Relaxed structures: R-3m RbErS2(10-14) on Fm-3m SrF2(110)

2 cells of RbErS2(10-14) on 3 of SrF2(110), with [1-210] along [1-10]; the film is strained by +2.1% and −2.7% in the plane and +0.6% along its normal. The learned potential PET-MAD placed the film on the substrate, for up to three pairs of terminations. DFT then relaxed up to 6 Å on each side of the interface, with the rest of the substrate held and the rest of the film rigid, and the same atoms of each slab alone.

The interface (14 Er, 54 F, 14 Rb, 28 S and 27 Sr atoms), relaxed in r2SCAN+rVV10:
137
Lattice="4.0827 0 0 0 17.3216 0 0 0 50.4" pbc="T T F"
F 2.042 1.354 6.537
F 2.042 4.419 6.53
F 2.042 7.127 6.537
F 2.042 10.193 6.53
F 2.042 12.901 6.537
F 2.042 15.967 6.53
Sr 0 0 6.665
Sr 0 5.774 6.665
Sr 0 11.547 6.665
Sr 2.04 2.887 8.489
Sr 2.04 8.661 8.489
Sr 2.04 14.435 8.489
F 0.001 1.447 8.577
F 0.001 4.326 8.575
F 0.001 7.221 8.577
F 0.001 10.1 8.575
F 0.001 12.995 8.577
F 0.001 15.874 8.575
Sr 4.082 0 10.614
F 2.042 1.446 10.58
F 2.042 4.326 10.578
Sr 4.082 5.774 10.614
F 2.042 7.22 10.58
F 2.042 10.1 10.578
Sr 4.082 11.548 10.614
F 2.042 12.993 10.58
F 2.042 15.874 10.578
F 0 1.444 12.635
Sr 2.041 2.887 12.635
F 0 4.33 12.635
F 0 7.217 12.635
Sr 2.041 8.661 12.635
F 0 10.104 12.635
F 0 12.991 12.635
Sr 2.041 14.435 12.635
F 0 15.878 12.635
Sr 0 0 14.676
F 2.041 1.444 14.676
F 2.041 4.33 14.676
Sr 0 5.774 14.676
F 2.041 7.217 14.676
F 2.041 10.104 14.676
Sr 0 11.548 14.676
F 2.041 12.991 14.676
F 2.041 15.878 14.676
F 0 1.444 16.718
Sr 2.041 2.887 16.718
F 0 4.33 16.718
F 0 7.217 16.718
Sr 2.041 8.661 16.718
F 0 10.104 16.718
F 0 12.991 16.718
Sr 2.041 14.435 16.718
F 0 15.878 16.718
Sr 0 0.028 18.749
Sr 0 5.764 18.745
F 2.041 7.22 18.744
Sr 0 11.534 18.733
F 2.041 12.957 18.713
F 2.041 15.904 18.718
F 2.041 1.476 18.828
F 2.041 4.312 18.798
F 2.041 10.102 18.772
F 0 7.269 20.691
F 4.082 12.965 20.74
Sr 2.041 14.394 20.741
F 4.082 15.82 20.667
F 0 4.348 20.799
Sr 2.041 8.655 20.813
F 0 1.472 20.902
Sr 2.041 2.947 20.949
F 0 10.111 20.862
F 2.041 7.135 22.595
Sr 4.082 5.899 22.722
F 2.041 12.903 22.733
F 2.041 15.85 22.65
Sr 4.082 17.162 22.703
Sr 4.082 11.58 22.777
F 2.041 4.457 22.86
F 2.041 1.263 23.346
F 2.041 10.132 23.271
S 4.082 7.9 25.215
Rb 2.041 14.176 25.266
Er 2.041 9.626 25.475
S 4.082 16.73 25.507
Er 2.041 1.198 25.617
Rb 2.041 5.396 25.642
S 4.082 11.533 25.699
S 4.082 2.991 25.773
S 2.041 9.724 28.198
S 2.041 1.114 28.308
Er 4.082 2.891 28.514
Rb 4.082 7.227 28.508
Er 4.082 11.531 28.464
Rb 4.082 15.876 28.549
S 2.041 13.334 28.716
S 2.041 4.715 28.772
S 4.082 2.74 31.207
S 4.082 11.401 31.207
Rb 2.041 0.275 31.467
Er 2.04 4.603 31.464
Rb 2.041 8.936 31.467
Er 2.04 13.264 31.464
S 4.08 6.469 31.726
S 4.08 15.129 31.726
S 2.041 4.489 34.184
S 2.041 13.15 34.184
Rb 4.082 2.024 34.445
Er 4.081 6.352 34.441
Rb 4.082 10.684 34.445
Er 4.081 15.013 34.441
S 2.039 8.217 34.704
S 2.039 16.878 34.704
S 4.082 6.238 37.162
S 4.082 14.899 37.162
Rb 2.041 3.772 37.422
Er 2.04 8.101 37.419
Rb 2.041 12.433 37.422
Er 2.04 16.762 37.419
S 4.08 1.305 37.682
S 4.08 9.966 37.682
S 2.04 8.024 40.199
S 2.04 16.685 40.199
Er 4.081 1.168 40.442
Er 4.081 9.829 40.442
Rb 0 5.566 40.461
Rb 0 14.227 40.461
S 2.038 3.043 40.579
S 2.038 11.703 40.579
S 4.081 1.22 43.203
Er 2.038 3.106 43.215
S 4.081 9.881 43.203
Er 2.038 11.766 43.215
S 4.08 4.794 43.674
Rb 2.043 7.37 43.742
S 4.08 13.454 43.674
Rb 2.043 16.03 43.742

The strained slab of R-3m RbErS2(10-14) alone (14 Er, 14 Rb and 28 S atoms), relaxed in r2SCAN+rVV10:
56
Lattice="4.0827 0 0 0 17.3216 0 0 0 32" pbc="T T F"
Rb 2.042 14.093 6.749
Rb 2.042 5.433 6.755
S 4.082 8.045 6.841
S 4.082 16.705 6.841
Er 2.041 1.05 7.309
S 4.082 2.905 7.314
Er 2.04 9.711 7.309
S 4.082 11.567 7.314
S 2.04 1.101 9.896
S 2.04 9.762 9.896
Er 4.082 2.951 10.042
Rb 4.081 7.21 10.026
Er 4.082 11.612 10.042
Rb 4.081 15.871 10.027
S 2.04 4.729 10.28
S 2.04 13.39 10.281
S 0 2.797 12.765
S 0 11.458 12.765
Rb 2.041 0.332 13.025
Er 2.04 4.66 13.022
Rb 2.041 8.993 13.025
Er 2.04 13.321 13.022
S 4.08 6.526 13.284
S 4.08 15.186 13.284
S 2.041 4.546 15.742
S 2.041 13.207 15.742
Rb 0 2.081 16.003
Er 4.082 6.409 15.999
Rb 0 10.742 16.003
Er 4.082 15.07 15.999
S 2.039 8.274 16.262
S 2.039 16.935 16.262
S 0 6.295 18.72
S 0 14.956 18.72
Rb 2.041 3.829 18.98
Er 2.04 8.158 18.977
Rb 2.041 12.49 18.98
Er 2.04 16.819 18.977
S 4.08 1.362 19.24
S 4.08 10.023 19.24
S 2.04 8.081 21.757
S 2.04 16.742 21.757
Er 4.081 1.225 22
Rb 0 5.623 22.019
Er 4.081 9.886 22
Rb 0 14.284 22.019
S 2.038 3.1 22.137
S 2.038 11.76 22.137
S 4.081 1.277 24.762
Er 2.039 3.163 24.773
S 4.081 9.938 24.762
Er 2.039 11.823 24.773
S 4.081 4.851 25.232
S 4.081 13.511 25.232
Rb 2.043 7.427 25.3
Rb 2.043 16.087 25.3
